Relaxed surfaces of SiS2Sc3 (Immm)

Miller indices refer to the conventional cell with roughly a = 3.7 Å, b = 11.2 Å, c = 5.3 Å. A slab's termination, or an adsorbate's site, needn't be the most stable one. Unless it was free, the lattice is the bulk crystal's, which may come from another functional.

A (130) slab (10 S, 15 Sc and 5 Si atoms), relaxed in r2SCAN:
30
Lattice="5.302 0 0 -2.651 7.9671 0 0 0 25.5485" pbc="T T F"
Si 0 2.657 7.254
S 2.651 5.302 7.445
S 0 7.907 7.429
Sc 2.651 2.637 7.585
Sc 0 5.257 7.639
Sc 2.651 7.958 7.6
Sc 0 2.618 10.079
S 2.651 2.653 10.123
S 0 5.281 10.143
Sc 2.651 5.309 10.143
Sc 0 7.958 10.147
Si 2.651 7.958 10.152
S 0 2.669 12.741
Sc 0 0.023 12.787
S 2.651 0.026 12.807
Sc 2.651 2.672 12.762
Sc 0 5.331 12.774
Si 2.651 5.331 12.774
S 0 0.042 15.426
Sc 0 2.703 15.402
Si 2.651 2.704 15.396
S 0 5.381 15.405
Sc 2.651 5.352 15.406
Sc 2.651 0.076 15.47
Sc 2.651 2.704 17.948
Sc 0 5.405 17.91
Sc 0 0.057 17.964
S 0 2.755 18.12
S 2.651 5.36 18.103
Si 2.651 0.038 18.295

A (001) slab (10 S, 15 Sc and 5 Si atoms), relaxed in r2SCAN:
30
Lattice="3.7419 0 0 0 11.3085 0 0 0 25.504" pbc="T T F"
Si 0 0 7.304
S 0 3.803 7.383
S 0 7.505 7.383
Sc 1.871 1.867 7.584
Sc 1.871 5.654 7.627
Sc 1.871 9.441 7.584
Sc 0 0 10.087
S 1.871 1.892 10.111
Sc 0 3.788 10.13
Si 1.871 5.654 10.138
Sc 0 7.52 10.13
S 1.871 9.416 10.111
Si 0 0 12.752
Sc 1.871 1.867 12.752
S 0 3.766 12.752
Sc 1.871 5.654 12.752
S 0 7.543 12.752
Sc 1.871 9.441 12.752
Sc 0 0 15.417
S 1.871 1.892 15.393
Sc 0 3.788 15.374
Si 1.871 5.654 15.366
Sc 0 7.52 15.374
S 1.871 9.416 15.393
Sc 1.871 1.867 17.92
Sc 1.871 5.654 17.877
Sc 1.871 9.441 17.92
S 0 3.803 18.121
S 0 7.505 18.121
Si 0 0 18.2

A (150) slab (12 S, 18 Sc and 6 Si atoms), relaxed in r2SCAN:
36
Lattice="5.302 0 0 -2.651 10.9307 0 0 0 25.8792" pbc="T T F"
S 2.651 7.181 7.399
Sc 0 7.316 7.577
Si 0 9.823 7.923
Sc 2.651 9.658 8.249
S 0 1.307 8.735
Sc 2.651 1.263 8.966
S 2.651 3.812 9.327
Sc 0 3.757 9.536
Sc 2.651 6.38 9.928
Si 0 6.391 9.979
Sc 0 8.977 10.646
S 2.651 8.985 10.707
Sc 0 0.634 11.332
S 2.651 0.602 11.369
Si 0 3.2 12.011
Sc 2.651 3.221 11.979
Sc 0 5.787 12.594
S 2.651 5.794 12.621
S 0 8.339 13.258
Sc 2.651 8.346 13.285
Si 0 0.003 13.869
Sc 0 10.912 13.9
Sc 0 2.568 14.547
S 2.651 2.6 14.51
S 0 5.148 15.172
Sc 2.651 5.156 15.234
Si 2.651 7.742 15.9
Sc 0 7.753 15.951
Sc 2.651 10.376 16.343
S 0 10.322 16.552
Sc 2.651 1.939 16.913
S 0 1.895 17.145
Sc 0 4.475 17.63
Si 2.651 4.31 17.957
Sc 2.651 6.817 18.302
S 0 6.952 18.48
